Relaxed point defects in NbVO5 (P4/nmm)

Each is one defect in a periodic cell, named by the atoms that it adds and removes. Nearby atoms may have rearranged, and its site needn't be the most stable one. Unless it was free, the lattice is the bulk crystal's, which may come from another functional.

One O vacancy (Nb12O59V12), relaxed in r2SCAN:
83
Lattice="-6.7633 6.7633 -4.1004 6.7633 6.7633 -4.1004 0 -20.2899 0" pbc="T T T"
O -0.219 -5.067 -7.205
O -0.28 1.682 -7.248
O -0.273 8.461 -7.176
O 1.691 10.428 -7.174
O -1.69 -8.481 -7.096
O -1.707 -1.678 -7.104
Nb 1.691 1.697 -7.143
O -1.716 5.089 -7.098
Nb 1.691 8.46 -6.857
Nb -1.688 -8.464 -5.328
Nb -1.7 -1.68 -5.335
Nb -1.701 5.075 -5.328
O 1.691 1.669 -5.222
O 1.691 -11.826 -5.079
O -1.697 -6.485 -5.067
O 5.078 -6.485 -5.067
O -1.703 -3.66 -5.052
O 5.084 -3.66 -5.052
O 0.281 -1.685 -5.077
O 3.1 -1.685 -5.077
O -1.736 0.294 -5.052
O 5.117 0.294 -5.052
O -1.735 3.102 -5.058
O 5.117 3.102 -5.058
O 0.272 5.093 -5.052
O 3.11 5.093 -5.052
O -1.704 -10.442 -5.012
O 5.086 -10.442 -5.012
O -3.671 -8.477 -5.04
O 0.284 -8.474 -5.041
O 3.097 -8.474 -5.041
O -3.673 -1.67 -5.028
O -5.072 1.698 -5.04
O -3.683 5.071 -5.017
O -1.717 7.051 -5.006
O 5.099 7.051 -5.006
V -5.072 -8.476 -4.077
V 1.691 -8.455 -4.079
V -1.676 -5.076 -4.108
V 5.058 -5.076 -4.108
V -5.072 -1.662 -4.06
V 1.691 -1.718 -4.121
V -1.733 1.698 -4.086
V 5.115 1.698 -4.086
V 1.691 5.102 -4.1
V -1.699 -11.837 -4.042
V 5.081 -11.837 -4.042
V -5.072 5.068 -4.038
Nb -5.072 -11.845 -3.572
Nb 1.691 1.681 -3.328
O 1.691 -6.984 -3.184
O -0.214 -5.079 -3.203
O 3.596 -5.079 -3.203
O 1.691 -3.175 -3.211
O 1.691 -0.288 -3.173
O -0.27 1.69 -3.186
O 3.651 1.69 -3.186
O 1.691 3.646 -3.19
O -5.072 -13.751 -3.109
O 1.691 -13.792 -3.116
O -3.162 -11.83 -3.105
O -0.278 -11.833 -3.096
O 3.659 -11.833 -3.096
O -5.072 -9.924 -3.126
O 1.691 -9.859 -3.098
O -5.072 -7.04 -3.15
O -3.102 -5.082 -3.148
O -5.072 -3.118 -3.133
O -5.072 -0.265 -3.079
O -3.109 1.698 -3.076
O -1.691 -15.244 -2.996
O -1.675 -8.442 -3.004
O -1.666 -1.674 -2.997
Nb 1.691 -11.823 -2.849
Nb 1.691 -5.079 -2.688
Nb -1.693 -15.227 -1.228
Nb -1.682 -8.444 -1.235
Nb -1.681 -1.689 -1.228
O 1.691 1.681 -1.238
O 1.691 -11.835 -1.03
O 0.289 -15.241 -0.939
O 0.291 -8.433 -0.928
O 0.302 -1.692 -0.917
